Relaxed structures: P63/mmc Tl(10-11) on Pnma TiSi(001)

2 cells of Tl(10-11) on 2 of TiSi(001), with [1-210] along [010]; the film is strained by +3.7% and +3.0% in the plane and −5.3% along its normal. The learned potential PET-MAD placed the film on the substrate, for up to three pairs of terminations. DFT then relaxed up to 6 Å on each side of the interface, with the rest of the substrate held and the rest of the film rigid, and the same atoms of each slab alone.

The interface (Si20Ti20Tl20), relaxed in r2SCAN+rVV10:
60
Lattice="3.6269 0 0 0 12.9997 0 0 0 38.4" pbc="T T F"
Si 2.719 0.216 7.416
Si 2.719 6.716 7.416
Ti 0.904 1.908 7.514
Ti 0.904 8.408 7.514
Si 2.718 3.554 8.34
Si 2.718 10.054 8.34
Ti 0.905 5.382 8.575
Ti 0.905 11.882 8.575
Ti 2.719 1.163 9.863
Si 0.906 2.981 9.898
Ti 2.719 7.663 9.863
Si 0.906 9.481 9.898
Ti 2.72 4.403 11.023
Si 0.906 6.213 10.974
Ti 2.72 10.903 11.023
Si 0.906 12.713 10.974
Ti 0.907 2.107 12.311
Ti 0.907 8.607 12.311
Si 2.72 0.286 12.394
Si 2.72 6.786 12.394
Si 2.72 3.536 13.444
Si 2.72 10.036 13.444
Ti 0.907 5.353 13.526
Ti 0.907 11.853 13.526
Ti 2.721 1.143 14.823
Ti 2.718 7.642 14.823
Si 0.906 2.967 14.876
Si 0.908 9.467 14.876
Ti 2.716 4.398 16.016
Si 0.904 6.219 15.958
Ti 2.724 10.898 16.016
Si 0.909 12.719 15.958
Ti 0.91 2.131 17.254
Ti 0.903 8.631 17.254
Si 2.726 0.287 17.477
Si 2.713 6.787 17.477
Ti 0.898 5.238 18.429
Ti 0.915 11.738 18.43
Si 2.731 3.441 18.46
Si 2.709 9.941 18.46
Tl 1.136 1.523 20.255
Tl 0.678 8.022 20.254
Tl 2.336 5.045 20.959
Tl 3.099 11.544 20.961
Tl 3.367 2.791 22.886
Tl 2.053 9.294 22.886
Tl 0.193 6.407 23.393
Tl 1.602 12.906 23.392
Tl 1.803 4.342 25.396
Tl 3.616 10.842 25.396
Tl 3.616 1.411 25.935
Tl 1.802 7.911 25.935
Tl 3.615 5.777 27.884
Tl 1.802 12.277 27.884
Tl 1.806 2.858 28.419
Tl 3.62 9.358 28.419
Tl 3.619 0.749 30.448
Tl 1.805 7.248 30.448
Tl 0.005 4.254 30.963
Tl 1.819 10.754 30.963

The strained slab of P63/mmc Tl(10-11) alone (Tl20), relaxed in r2SCAN+rVV10:
20
Lattice="3.6269 0 0 0 12.9997 0 0 0 24" pbc="T T F"
Tl 1.883 1.276 6.823
Tl 0.134 7.775 6.818
Tl 1.843 4.795 7.198
Tl 0.019 11.294 7.2
Tl 0.024 2.796 9.288
Tl 1.85 9.293 9.288
Tl 3.609 6.32 9.782
Tl 1.8 12.818 9.785
Tl 1.794 4.29 11.726
Tl 3.608 10.79 11.726
Tl 3.607 1.359 12.265
Tl 1.794 7.859 12.265
Tl 3.607 5.725 14.215
Tl 1.793 12.225 14.215
Tl 1.798 2.806 14.749
Tl 3.611 9.306 14.749
Tl 3.61 0.697 16.778
Tl 1.797 7.197 16.778
Tl 3.624 4.202 17.293
Tl 1.811 10.702 17.293
